Relaxed structures from a DFT study of C on S's site in free-standing monolayer MoSSe (Janus 2H)

They can include metastable forms and reference structures, such as a clean host or a free molecule. Learned potentials proposed many of the starting structures, and made any amorphous part.

A slab (CMo36S35Se36, charge +2), relaxed in r2SCAN+rVV10:
108
Lattice="19.4219 0 0 -9.7109 16.8198 0 0 0 19" pbc="T T F"
Se 0.004 1.896 7.843
Se 3.249 1.883 7.926
Se 6.479 1.876 7.941
Se 9.711 1.872 7.931
Se 12.944 1.876 7.936
Se 16.175 1.881 7.923
Se -1.64 4.71 7.875
Se 1.642 4.706 7.885
Se 4.864 4.672 7.942
Se 8.094 4.669 7.939
Se 11.325 4.669 7.934
Se 14.556 4.674 7.931
Se -3.248 7.487 7.912
Se 0.001 7.491 7.903
Se 3.249 7.485 7.92
Se 6.479 7.468 7.927
Se 9.71 7.464 7.922
Se 12.941 7.47 7.92
Se -4.856 10.275 7.905
Se -1.619 10.285 7.903
Se 1.622 10.285 7.906
Se 4.857 10.275 7.91
Se 8.09 10.263 7.91
Se 11.33 10.263 7.907
Se -6.462 13.063 7.897
Se -3.231 13.083 7.907
Se 0.001 13.088 7.909
Se 3.234 13.083 7.91
Se 6.465 13.064 7.9
Se 9.711 13.061 7.894
Se -8.053 15.854 7.861
Se -4.836 15.884 7.91
Se -1.615 15.893 7.923
Se 1.617 15.892 7.923
Se 4.838 15.883 7.91
Se 8.058 15.858 7.867
Mo 9.718 16.756 9.531
Mo 6.474 0.002 9.619
Mo 9.712 0.002 9.62
Mo 12.95 0.004 9.617
Mo 4.845 2.793 9.637
Mo 8.101 2.802 9.634
Mo 11.324 2.803 9.63
Mo 14.578 2.797 9.628
Mo -1.605 2.87 9.583
Mo 1.606 2.862 9.59
Mo -0.005 5.596 9.576
Mo 3.243 5.617 9.621
Mo 6.476 5.609 9.631
Mo 9.711 5.607 9.627
Mo 12.946 5.61 9.623
Mo 16.176 5.618 9.609
Mo -1.619 8.418 9.598
Mo 1.619 8.419 9.602
Mo 4.861 8.417 9.614
Mo 8.097 8.405 9.614
Mo 11.325 8.406 9.611
Mo 14.561 8.415 9.607
Mo -3.24 11.213 9.598
Mo 0 11.216 9.598
Mo 3.241 11.213 9.602
Mo 6.475 11.209 9.601
Mo 9.711 11.203 9.596
Mo 12.948 11.207 9.597
Mo -4.858 14.011 9.597
Mo -1.616 14.016 9.606
Mo 1.618 14.017 9.607
Mo 4.861 14.012 9.599
Mo 8.091 14.009 9.58
Mo 11.333 14.006 9.578
Mo -6.476 16.799 9.595
Mo 6.473 16.803 9.598
C -0.018 1.755 10.25
S 3.184 1.857 11.105
S 6.478 1.863 11.149
S 12.949 1.868 11.147
S 16.235 1.862 11.108
S -1.607 4.679 11.122
S 1.598 4.675 11.119
S 4.853 4.68 11.149
S 14.568 4.682 11.142
S -3.236 7.493 11.123
S -0.003 7.464 11.114
S 3.234 7.496 11.128
S 6.478 7.485 11.144
S 9.712 7.479 11.145
S 12.946 7.484 11.139
S -4.858 10.284 11.127
S -1.618 10.283 11.122
S 1.617 10.285 11.124
S 4.858 10.287 11.133
S 8.094 10.281 11.129
S 11.33 10.28 11.127
S -6.479 13.078 11.117
S -3.239 13.08 11.125
S 0 13.078 11.13
S 3.24 13.082 11.127
S 6.482 13.08 11.121
S 9.713 13.075 11.109
S -8.106 15.879 11.11
S -4.865 15.873 11.126
S -1.618 15.878 11.139
S 1.622 15.88 11.138
S 4.863 15.876 11.128
S 8.11 15.884 11.109
S 9.714 1.861 11.157
S 8.096 4.672 11.155
S 11.33 4.673 11.152

A slab (CMo36S35Se36, charge +2, net moment 2 μB), relaxed in r2SCAN+rVV10:
108
Lattice="19.4219 0 0 -9.7109 16.8198 0 0 0 19" pbc="T T F"
Se -0.014 1.864 7.822
Se 3.271 1.857 7.9
Se 6.489 1.869 7.94
Se 12.934 1.87 7.949
Se 16.15 1.866 7.906
Se -1.631 4.69 7.927
Se 1.626 4.713 7.892
Se 4.866 4.677 7.933
Se -0.004 7.494 7.937
Se 3.245 7.491 7.936
Se 1.617 10.284 7.949
Se 3.232 13.078 7.947
Se 6.467 13.067 7.943
Se -8.083 15.866 7.926
Se -4.842 15.874 7.94
Se 1.612 15.884 7.949
Se 4.84 15.877 7.932
Se 8.067 15.853 7.897
Se 9.712 1.871 7.954
Se 8.1 4.675 7.953
Se 11.332 4.676 7.963
Se 14.564 4.675 7.958
Se -3.244 7.482 7.96
Se 6.482 7.479 7.951
Se 9.716 7.476 7.964
Se 12.949 7.476 7.97
Se -4.858 10.277 7.967
Se -1.623 10.281 7.958
Se 4.858 10.278 7.95
Se 8.097 10.276 7.959
Se 11.332 10.276 7.967
Se -6.472 13.072 7.958
Se -3.238 13.078 7.959
Se -0.003 13.081 7.954
Se 9.713 13.075 7.951
Se -1.616 15.883 7.952
Mo 3.246 0.004 9.619
Mo 6.473 0.005 9.637
Mo 9.709 0.002 9.646
Mo 1.633 2.821 9.554
Mo 4.854 2.801 9.616
Mo 8.092 2.804 9.644
Mo 14.563 2.796 9.636
Mo 17.791 2.78 9.581
Mo -3.225 5.606 9.644
Mo 0.012 5.611 9.614
Mo 3.238 5.61 9.613
Mo 6.475 5.607 9.638
Mo -1.618 8.408 9.646
Mo 1.622 8.409 9.633
Mo 4.856 8.408 9.64
Mo -0.001 11.212 9.647
Mo 3.239 11.21 9.642
Mo 6.474 11.211 9.646
Mo -8.09 14.027 9.639
Mo -4.86 14.017 9.647
Mo -1.619 14.017 9.648
Mo 1.618 14.017 9.643
Mo 4.854 14.014 9.634
Mo 8.087 14.012 9.628
Mo 3.236 16.818 9.637
Mo 6.48 16.817 9.603
Mo 9.677 16.814 9.575
Mo 11.328 2.804 9.651
Mo 9.711 5.607 9.655
Mo 12.952 5.603 9.658
Mo -4.856 8.41 9.661
Mo 8.094 8.408 9.652
Mo 11.33 8.41 9.662
Mo -6.474 11.213 9.66
Mo -3.238 11.213 9.656
Mo 9.71 11.215 9.654
C 0.07 1.882 10.321
S 3.208 1.876 11.129
S 16.216 1.856 11.127
S -1.583 4.634 11.122
S 1.614 4.65 11.129
S 4.845 4.668 11.144
S -8.112 15.93 11.126
S 4.87 15.891 11.143
S 8.098 15.909 11.131
S 6.462 1.873 11.155
S 9.706 1.868 11.165
S 12.95 1.86 11.159
S 8.085 4.67 11.165
S 11.33 4.668 11.172
S 14.579 4.66 11.164
S -3.228 7.47 11.169
S 0.01 7.464 11.151
S 3.234 7.466 11.152
S 6.469 7.471 11.163
S 9.708 7.474 11.174
S 12.951 7.472 11.178
S -4.853 10.281 11.178
S -1.614 10.275 11.167
S 1.621 10.272 11.159
S 4.854 10.275 11.161
S 8.09 10.28 11.168
S 11.327 10.283 11.176
S -6.479 13.093 11.169
S -3.239 13.088 11.168
S 0.002 13.082 11.164
S 3.24 13.083 11.157
S 6.47 13.087 11.155
S 9.705 13.095 11.16
S -4.861 15.897 11.154
S -1.624 15.89 11.162
S 1.621 15.885 11.16

A slab (CMo36S35Se36), relaxed in r2SCAN+rVV10:
108
Lattice="19.4219 0 0 -9.7109 16.8198 0 0 0 19" pbc="T T F"
Se 0 1.868 7.801
Se 3.266 1.858 7.931
Se 16.157 1.858 7.931
Se -1.623 4.702 7.931
Se 1.624 4.702 7.931
Se -8.069 15.866 7.931
Se 8.069 15.866 7.931
Se 6.487 1.866 7.971
Se 9.712 1.869 7.982
Se 12.936 1.866 7.972
Se 4.858 4.673 7.969
Se 8.094 4.673 7.983
Se 11.329 4.673 7.983
Se 14.564 4.673 7.969
Se -3.241 7.487 7.972
Se 0 7.496 7.958
Se 3.242 7.487 7.971
Se 6.476 7.476 7.983
Se 9.712 7.475 7.987
Se 12.947 7.476 7.983
Se -4.856 10.278 7.982
Se -1.619 10.285 7.976
Se 1.62 10.285 7.976
Se 4.857 10.278 7.981
Se 8.093 10.277 7.983
Se 11.33 10.277 7.983
Se -6.465 13.072 7.971
Se -3.231 13.078 7.976
Se 0 13.082 7.978
Se 3.232 13.078 7.976
Se 6.466 13.072 7.971
Se 9.711 13.079 7.969
Se -4.837 15.875 7.958
Se -1.612 15.883 7.976
Se 1.613 15.883 7.976
Se 4.838 15.875 7.958
Mo 0 0.029 9.576
Mo -1.593 2.788 9.575
Mo 1.593 2.788 9.576
Mo 4.851 2.794 9.646
Mo 14.572 2.794 9.647
Mo -3.227 5.606 9.647
Mo 0 5.613 9.632
Mo 3.228 5.607 9.646
Mo -8.087 14.024 9.646
Mo 8.088 14.024 9.646
Mo -6.468 16.816 9.633
Mo 6.468 16.816 9.632
Mo 9.711 -0.001 9.67
Mo 8.092 2.802 9.671
Mo 11.331 2.802 9.671
Mo 6.47 5.604 9.669
Mo 9.711 5.606 9.676
Mo 12.952 5.604 9.67
Mo -4.854 8.409 9.671
Mo -1.617 8.413 9.661
Mo 1.618 8.413 9.661
Mo 4.855 8.409 9.671
Mo 8.092 8.41 9.676
Mo 11.331 8.41 9.676
Mo -6.473 11.214 9.671
Mo -3.236 11.213 9.67
Mo 0 11.214 9.668
Mo 3.237 11.213 9.67
Mo 6.474 11.214 9.671
Mo 9.711 11.217 9.669
Mo -4.852 14.015 9.661
Mo -1.617 14.016 9.668
Mo 1.618 14.016 9.668
Mo 4.853 14.015 9.661
Mo -3.234 16.817 9.661
Mo 3.235 16.817 9.661
C 0 1.868 10.413
S 3.194 1.863 11.142
S 16.23 1.863 11.142
S -1.591 4.636 11.142
S 1.592 4.637 11.142
S -8.109 15.926 11.142
S 8.11 15.926 11.142
S 6.463 1.865 11.183
S 9.711 1.867 11.194
S 12.96 1.865 11.184
S 4.838 4.662 11.177
S 8.088 4.67 11.196
S 11.335 4.67 11.196
S 14.585 4.662 11.177
S -3.227 7.466 11.184
S 0.001 7.467 11.175
S 3.228 7.467 11.183
S 6.47 7.472 11.195
S 9.711 7.475 11.199
S 12.953 7.472 11.196
S -4.854 10.279 11.194
S -1.617 10.276 11.191
S 1.618 10.276 11.19
S 4.855 10.279 11.194
S 8.094 10.284 11.195
S 11.329 10.284 11.196
S -6.476 13.094 11.183
S -3.238 13.084 11.191
S 0.001 13.082 11.192
S 3.239 13.084 11.19
S 6.477 13.094 11.183
S 9.711 13.102 11.177
S -4.862 15.889 11.175
S -1.62 15.885 11.191
S 1.621 15.885 11.191
S 4.863 15.889 11.175

A slab (CMo36S35Se36, charge +1, net moment 1 μB), relaxed in r2SCAN+rVV10:
108
Lattice="19.4219 0 0 -9.7109 16.8198 0 0 0 19" pbc="T T F"
Se 0.006 1.879 7.824
Se 3.26 1.869 7.93
Se 16.165 1.867 7.93
Se -1.63 4.711 7.898
Se 1.632 4.699 7.916
Se 14.559 4.674 7.946
Se -3.245 7.489 7.938
Se 0.002 7.495 7.931
Se 3.245 7.485 7.95
Se 12.942 7.473 7.95
Se -4.856 10.277 7.943
Se -1.618 10.286 7.939
Se 1.622 10.285 7.944
Se 11.327 10.271 7.947
Se -6.464 13.067 7.936
Se -3.23 13.08 7.941
Se 0.003 13.085 7.945
Se 3.236 13.081 7.948
Se 6.469 13.071 7.945
Se 9.711 13.072 7.938
Se -8.059 15.858 7.9
Se -4.835 15.879 7.935
Se -1.612 15.887 7.95
Se 4.84 15.879 7.94
Se 8.071 15.866 7.917
Se 6.484 1.871 7.957
Se 9.712 1.871 7.958
Se 12.939 1.871 7.953
Se 4.859 4.672 7.959
Se 8.092 4.672 7.963
Se 11.325 4.672 7.958
Se 6.476 7.472 7.959
Se 9.708 7.471 7.956
Se 4.858 10.277 7.951
Se 8.091 10.271 7.951
Se 1.617 15.887 7.951
Mo 6.478 -0.002 9.64
Mo 9.713 0.001 9.646
Mo 12.949 0.002 9.641
Mo -1.603 2.833 9.579
Mo 1.603 2.813 9.587
Mo 4.852 2.793 9.644
Mo 14.573 2.799 9.635
Mo -3.238 5.614 9.622
Mo -0.009 5.61 9.606
Mo 3.231 5.612 9.639
Mo 12.948 5.607 9.644
Mo -4.858 8.412 9.636
Mo -1.619 8.415 9.627
Mo 1.619 8.415 9.634
Mo 4.857 8.413 9.647
Mo 8.093 8.408 9.649
Mo 11.328 8.408 9.644
Mo -6.474 11.21 9.635
Mo -3.237 11.213 9.634
Mo 0.001 11.215 9.635
Mo 3.239 11.214 9.64
Mo 6.475 11.211 9.642
Mo 9.711 11.211 9.637
Mo -8.087 14.012 9.617
Mo -4.852 14.012 9.629
Mo -1.616 14.016 9.637
Mo 1.619 14.017 9.64
Mo 4.858 14.015 9.637
Mo 8.092 14.019 9.624
Mo -9.693 16.81 9.57
Mo -6.472 16.804 9.614
Mo 6.466 16.811 9.626
Mo 8.096 2.802 9.653
Mo 11.329 2.804 9.65
Mo 6.471 5.605 9.654
Mo 9.71 5.607 9.652
C -0.047 1.814 10.347
S 3.193 1.855 11.123
S 16.225 1.867 11.132
S -1.607 4.662 11.134
S 1.589 4.651 11.125
S -0.004 7.469 11.145
S -8.101 15.896 11.134
S 8.11 15.908 11.134
S 6.473 1.862 11.167
S 9.714 1.866 11.175
S 12.956 1.869 11.166
S 4.844 4.668 11.167
S 8.092 4.671 11.176
S 11.333 4.673 11.173
S 14.576 4.675 11.158
S -3.233 7.479 11.152
S 3.23 7.481 11.16
S 6.473 7.477 11.173
S 9.712 7.477 11.173
S 12.95 7.477 11.165
S -4.855 10.28 11.159
S -1.618 10.279 11.156
S 1.616 10.28 11.16
S 4.856 10.283 11.168
S 8.095 10.281 11.167
S 11.33 10.28 11.163
S -6.474 13.083 11.151
S -3.237 13.081 11.158
S 0 13.08 11.162
S 3.239 13.083 11.163
S 6.48 13.086 11.159
S 9.716 13.087 11.15
S -4.861 15.879 11.151
S -1.618 15.881 11.165
S 1.622 15.884 11.166
S 4.859 15.883 11.159

A slab (CMo36S35Se36), relaxed in HSE06:
108
Lattice="19.289 0 0 -9.6445 16.7047 0 0 0 19" pbc="T T F"
Se 0 1.856 7.819
Se 3.248 1.846 7.922
Se 16.041 1.846 7.922
Se -1.616 4.673 7.922
Se 1.616 4.674 7.922
Se -8.012 15.753 7.923
Se 8.012 15.753 7.922
Se 6.444 1.854 7.967
Se 9.645 1.857 7.978
Se 12.846 1.854 7.967
Se 4.827 4.643 7.964
Se 8.039 4.641 7.98
Se 11.25 4.641 7.98
Se 14.462 4.643 7.965
Se -3.22 7.437 7.967
Se 0 7.445 7.954
Se 3.22 7.437 7.966
Se 6.432 7.425 7.979
Se 9.645 7.424 7.984
Se 12.857 7.425 7.98
Se -4.823 10.208 7.978
Se -1.608 10.215 7.972
Se 1.608 10.215 7.971
Se 4.823 10.208 7.977
Se 8.038 10.206 7.979
Se 11.252 10.206 7.98
Se -6.421 12.981 7.967
Se -3.21 12.989 7.972
Se 0 12.993 7.974
Se 3.21 12.989 7.971
Se 6.421 12.981 7.966
Se 9.645 12.987 7.965
Se -4.804 15.766 7.955
Se -1.601 15.774 7.972
Se 1.601 15.774 7.972
Se 4.804 15.766 7.955
Mo 0 0.013 9.56
Mo 6.432 -0.002 9.649
Mo -1.596 2.777 9.56
Mo 1.596 2.777 9.56
Mo 4.819 2.775 9.633
Mo 14.47 2.775 9.633
Mo -3.205 5.569 9.633
Mo 0 5.572 9.618
Mo 3.206 5.57 9.633
Mo -1.607 8.355 9.648
Mo 1.608 8.355 9.648
Mo -8.031 13.928 9.634
Mo -4.82 13.919 9.649
Mo 4.82 13.919 9.648
Mo 8.031 13.928 9.633
Mo -6.426 16.703 9.618
Mo 3.213 16.703 9.648
Mo 6.426 16.703 9.618
Mo 9.645 -0.001 9.658
Mo 8.036 2.783 9.659
Mo 11.253 2.783 9.659
Mo 6.427 5.566 9.657
Mo 9.645 5.567 9.665
Mo 12.862 5.566 9.658
Mo -4.821 8.352 9.659
Mo 4.821 8.352 9.659
Mo 8.037 8.353 9.664
Mo 11.253 8.352 9.665
Mo -6.429 11.137 9.66
Mo -3.214 11.137 9.658
Mo 0 11.137 9.656
Mo 3.214 11.137 9.657
Mo 6.43 11.137 9.659
Mo 9.645 11.14 9.658
Mo -1.607 13.92 9.657
Mo 1.607 13.92 9.656
C 0 1.856 10.372
S 3.173 1.852 11.124
S 16.116 1.851 11.124
S -1.582 4.606 11.124
S 1.583 4.607 11.123
S -8.054 15.815 11.124
S 8.054 15.814 11.124
S 6.418 1.853 11.165
S 9.645 1.855 11.175
S 12.871 1.853 11.164
S 4.805 4.63 11.156
S 8.032 4.638 11.177
S 11.257 4.638 11.177
S 14.484 4.63 11.157
S -3.206 7.415 11.164
S 0 7.414 11.153
S 3.206 7.416 11.164
S 6.425 7.421 11.177
S 9.644 7.424 11.181
S 12.864 7.421 11.177
S -4.821 10.209 11.175
S -1.606 10.206 11.171
S 1.606 10.206 11.171
S 4.821 10.209 11.175
S 8.038 10.214 11.177
S 11.251 10.214 11.177
S -6.433 13.004 11.165
S -3.216 12.995 11.171
S 0 12.992 11.173
S 3.217 12.995 11.171
S 6.433 13.004 11.164
S 9.644 13.012 11.157
S -4.831 15.782 11.154
S -1.61 15.777 11.171
S 1.611 15.777 11.171
S 4.832 15.782 11.153

A slab (CMo36S35Se36, charge +2), relaxed in HSE06:
108
Lattice="19.289 0 0 -9.6445 16.7047 0 0 0 19" pbc="T T F"
Se 0.001 1.891 7.895
Se 3.222 1.877 7.938
Se 6.433 1.865 7.943
Se 9.644 1.861 7.94
Se 12.856 1.865 7.943
Se 16.067 1.876 7.937
Se 4.832 4.641 7.937
Se 8.04 4.635 7.94
Se 11.248 4.635 7.939
Se 14.456 4.642 7.935
Se -1.636 4.679 7.878
Se 1.636 4.677 7.881
Se -3.229 7.437 7.913
Se 0 7.439 7.904
Se 3.229 7.436 7.915
Se 6.435 7.414 7.925
Se 9.644 7.41 7.924
Se 12.853 7.415 7.923
Se -4.822 10.203 7.907
Se -1.609 10.216 7.905
Se 1.609 10.216 7.906
Se 4.822 10.204 7.909
Se 8.034 10.188 7.908
Se 11.254 10.188 7.907
Se -6.416 12.969 7.897
Se -3.21 12.995 7.91
Se 0.001 13.002 7.913
Se 3.211 12.995 7.912
Se 6.417 12.97 7.899
Se 9.644 12.963 7.891
Se -7.992 15.736 7.854
Se 7.994 15.738 7.857
Se -4.805 15.779 7.916
Se -1.605 15.787 7.929
Se 1.606 15.787 7.93
Se 4.806 15.779 7.917
Mo 9.648 16.599 9.516
Mo 6.425 0.004 9.616
Mo 9.645 0.003 9.619
Mo 12.864 0.005 9.616
Mo 4.815 2.783 9.629
Mo 8.04 2.785 9.629
Mo 11.249 2.785 9.629
Mo 14.474 2.784 9.628
Mo -1.603 2.882 9.596
Mo 1.602 2.878 9.598
Mo -0.002 5.556 9.571
Mo 3.225 5.584 9.61
Mo 6.431 5.568 9.622
Mo 9.644 5.568 9.622
Mo 12.857 5.569 9.62
Mo 16.062 5.584 9.607
Mo 8.04 8.346 9.605
Mo 11.249 8.346 9.605
Mo -1.611 8.36 9.59
Mo 1.61 8.359 9.591
Mo 4.829 8.357 9.603
Mo 14.46 8.357 9.601
Mo -3.218 11.137 9.592
Mo 0 11.14 9.591
Mo 3.218 11.137 9.593
Mo 6.43 11.128 9.592
Mo 9.645 11.122 9.586
Mo 12.859 11.128 9.59
Mo -4.827 13.916 9.591
Mo -1.608 13.922 9.602
Mo 1.609 13.922 9.603
Mo 4.828 13.916 9.593
Mo 8.036 13.903 9.57
Mo 11.254 13.902 9.568
Mo -6.439 16.684 9.593
Mo 6.438 16.686 9.595
C -0.008 1.716 10.175
S 3.166 1.849 11.099
S 6.428 1.855 11.143
S 9.645 1.852 11.146
S 12.862 1.856 11.142
S 16.122 1.851 11.101
S 8.039 4.643 11.143
S 11.25 4.643 11.142
S -1.596 4.666 11.123
S 1.593 4.665 11.122
S 4.821 4.653 11.14
S 14.467 4.655 11.138
S -3.215 7.446 11.114
S -0.001 7.417 11.097
S 3.215 7.447 11.115
S 6.432 7.432 11.128
S 9.644 7.428 11.131
S 12.857 7.432 11.127
S -4.825 10.213 11.114
S -1.607 10.212 11.107
S 1.607 10.213 11.108
S 4.825 10.214 11.115
S 8.039 10.207 11.113
S 11.251 10.207 11.112
S -6.437 12.984 11.103
S -3.22 12.99 11.112
S 0 12.989 11.116
S 3.22 12.991 11.113
S 6.438 12.985 11.105
S 9.646 12.977 11.092
S -8.053 15.757 11.101
S -4.835 15.765 11.115
S -1.611 15.771 11.129
S 1.612 15.772 11.129
S 4.835 15.766 11.117
S 8.055 15.759 11.101

A slab (CMo36S35Se36, charge -1, net moment 1 μB), relaxed in r2SCAN+rVV10:
108
Lattice="19.4219 0 0 -9.7109 16.8198 0 0 0 19" pbc="T T F"
Se 0.002 1.868 7.782
Se 16.173 1.863 7.95
Se 3.251 1.865 7.951
Se 6.479 1.866 7.992
Se 9.711 1.868 8.004
Se 12.944 1.866 7.992
Se -1.62 4.686 7.951
Se 1.621 4.686 7.952
Se 4.858 4.673 7.988
Se 8.094 4.671 8.004
Se 11.329 4.671 8.004
Se 14.565 4.673 7.988
Se -3.236 7.48 7.992
Se 0 7.485 7.982
Se 3.237 7.481 7.992
Se 6.474 7.476 8.004
Se 9.712 7.475 8.008
Se 12.949 7.476 8.004
Se -4.854 10.278 8.003
Se -1.618 10.281 8
Se 1.619 10.282 7.999
Se 4.855 10.278 8.003
Se 8.092 10.277 8.003
Se 11.331 10.278 8.004
Se -6.468 13.079 7.992
Se -3.234 13.08 8
Se 0 13.082 8.001
Se 3.234 13.08 7.999
Se 6.469 13.078 7.991
Se 9.712 13.079 7.986
Se -8.081 15.877 7.951
Se -4.847 15.881 7.982
Se -1.616 15.883 8
Se 1.615 15.883 7.999
Se 4.847 15.88 7.981
Se 8.082 15.875 7.95
Mo 0 0.072 9.596
Mo -1.555 2.766 9.594
Mo 1.555 2.767 9.598
Mo 3.235 0.003 9.652
Mo 6.471 -0.001 9.683
Mo 9.711 -0.002 9.691
Mo 16.188 0.001 9.651
Mo 4.85 2.801 9.667
Mo 8.09 2.8 9.691
Mo 11.334 2.8 9.691
Mo 14.575 2.801 9.666
Mo -3.231 5.601 9.667
Mo -0.001 5.603 9.653
Mo 3.232 5.602 9.666
Mo 6.47 5.604 9.688
Mo 9.711 5.604 9.695
Mo 12.953 5.604 9.688
Mo -4.851 8.408 9.691
Mo -1.616 8.408 9.683
Mo 1.616 8.408 9.683
Mo 4.852 8.408 9.691
Mo 8.092 8.41 9.696
Mo 11.332 8.41 9.695
Mo -6.473 11.217 9.691
Mo -3.235 11.213 9.692
Mo 0 11.213 9.691
Mo 3.237 11.214 9.691
Mo 6.473 11.217 9.69
Mo 9.711 11.217 9.688
Mo -8.094 14.023 9.665
Mo -4.855 14.019 9.683
Mo -1.618 14.016 9.691
Mo 1.619 14.016 9.69
Mo 4.856 14.018 9.682
Mo 8.094 14.022 9.665
Mo 3.24 16.818 9.682
C 0.001 1.868 10.551
S 3.18 1.873 11.164
S 6.456 1.866 11.205
S 9.712 1.867 11.214
S 12.967 1.866 11.204
S 16.245 1.871 11.162
S -1.592 4.619 11.164
S 1.593 4.621 11.163
S 4.839 4.662 11.196
S 8.087 4.668 11.214
S 11.336 4.668 11.214
S 14.584 4.661 11.196
S -3.226 7.46 11.205
S 0 7.457 11.197
S 3.227 7.461 11.204
S 6.469 7.472 11.214
S 9.712 7.475 11.218
S 12.954 7.472 11.214
S -4.854 10.279 11.214
S -1.617 10.274 11.212
S 1.618 10.274 11.212
S 4.855 10.279 11.214
S 8.093 10.285 11.214
S 11.33 10.286 11.214
S -6.481 13.098 11.204
S -3.24 13.085 11.212
S 0.001 13.082 11.214
S 3.241 13.086 11.211
S 6.482 13.098 11.204
S 9.711 13.102 11.195
S -8.124 15.934 11.162
S -4.872 15.895 11.196
S -1.623 15.886 11.211
S 1.623 15.886 11.211
S 4.872 15.894 11.195
S 8.125 15.932 11.162

A slab (CMo36S35Se36, charge -1, net moment 1 μB), relaxed in HSE06:
108
Lattice="19.289 0 0 -9.6445 16.7047 0 0 0 19" pbc="T T F"
Se 0.001 1.855 7.792
Se 16.06 1.85 7.952
Se 3.23 1.851 7.953
Se 6.435 1.853 7.997
Se 9.645 1.855 8.009
Se 12.855 1.853 7.997
Se 4.825 4.642 7.992
Se 8.039 4.639 8.009
Se 11.251 4.639 8.009
Se 14.464 4.642 7.992
Se -1.609 4.656 7.952
Se 1.61 4.656 7.953
Se -3.215 7.429 7.997
Se 0 7.435 7.987
Se 3.215 7.43 7.997
Se 6.43 7.426 8.009
Se 9.645 7.424 8.014
Se 12.86 7.426 8.01
Se -4.821 10.209 8.01
Se -1.607 10.212 8.006
Se 1.607 10.212 8.006
Se 4.821 10.209 8.009
Se 8.036 10.208 8.009
Se 11.253 10.208 8.009
Se -6.424 12.989 7.997
Se -3.211 12.99 8.006
Se 0 12.992 8.009
Se 3.211 12.991 8.006
Se 6.425 12.989 7.997
Se 9.645 12.989 7.991
Se -8.024 15.767 7.952
Se -4.813 15.772 7.986
Se -1.605 15.774 8.006
Se 1.604 15.774 8.006
Se 4.813 15.771 7.986
Se 8.024 15.766 7.952
Mo 3.212 0.003 9.647
Mo 16.077 0.002 9.647
Mo 0 0.068 9.588
Mo -1.548 2.75 9.587
Mo 1.547 2.75 9.589
Mo -0.001 5.564 9.648
Mo 6.427 -0.001 9.68
Mo 9.644 -0.001 9.69
Mo 12.862 -0.002 9.679
Mo 4.815 2.783 9.662
Mo 8.034 2.781 9.688
Mo 11.256 2.781 9.688
Mo 14.475 2.782 9.662
Mo -3.209 5.562 9.662
Mo 3.21 5.563 9.662
Mo 6.426 5.566 9.685
Mo 9.645 5.566 9.693
Mo 12.863 5.566 9.685
Mo -4.818 8.35 9.688
Mo -1.605 8.35 9.68
Mo 1.605 8.351 9.68
Mo 4.818 8.351 9.688
Mo 8.036 8.353 9.693
Mo 11.254 8.353 9.693
Mo -6.429 11.141 9.688
Mo -3.214 11.137 9.69
Mo 0 11.136 9.69
Mo 3.214 11.137 9.69
Mo 6.429 11.141 9.688
Mo 9.644 11.141 9.685
Mo -8.039 13.928 9.661
Mo -4.822 13.924 9.68
Mo -1.607 13.92 9.689
Mo 1.607 13.92 9.689
Mo 4.823 13.923 9.679
Mo 8.039 13.927 9.661
C 0.001 1.856 10.543
S 3.157 1.86 11.151
S 6.41 1.855 11.194
S 9.645 1.855 11.204
S 12.879 1.855 11.193
S 16.134 1.859 11.151
S -1.581 4.586 11.151
S 1.581 4.588 11.151
S 4.804 4.63 11.185
S 8.031 4.636 11.204
S 11.258 4.636 11.204
S 14.485 4.629 11.185
S -3.204 7.407 11.194
S 0 7.404 11.185
S 3.204 7.408 11.194
S 6.424 7.421 11.204
S 9.645 7.424 11.208
S 12.866 7.421 11.204
S -4.821 10.209 11.204
S -1.606 10.203 11.202
S 1.606 10.203 11.202
S 4.822 10.209 11.204
S 8.037 10.215 11.204
S 11.252 10.216 11.204
S -6.438 13.01 11.193
S -3.219 12.996 11.202
S 0 12.992 11.205
S 3.219 12.996 11.202
S 6.438 13.01 11.193
S 9.644 13.013 11.185
S -8.07 15.826 11.15
S -4.84 15.788 11.184
S -1.613 15.778 11.202
S 1.613 15.778 11.202
S 4.84 15.786 11.184
S 8.07 15.826 11.151
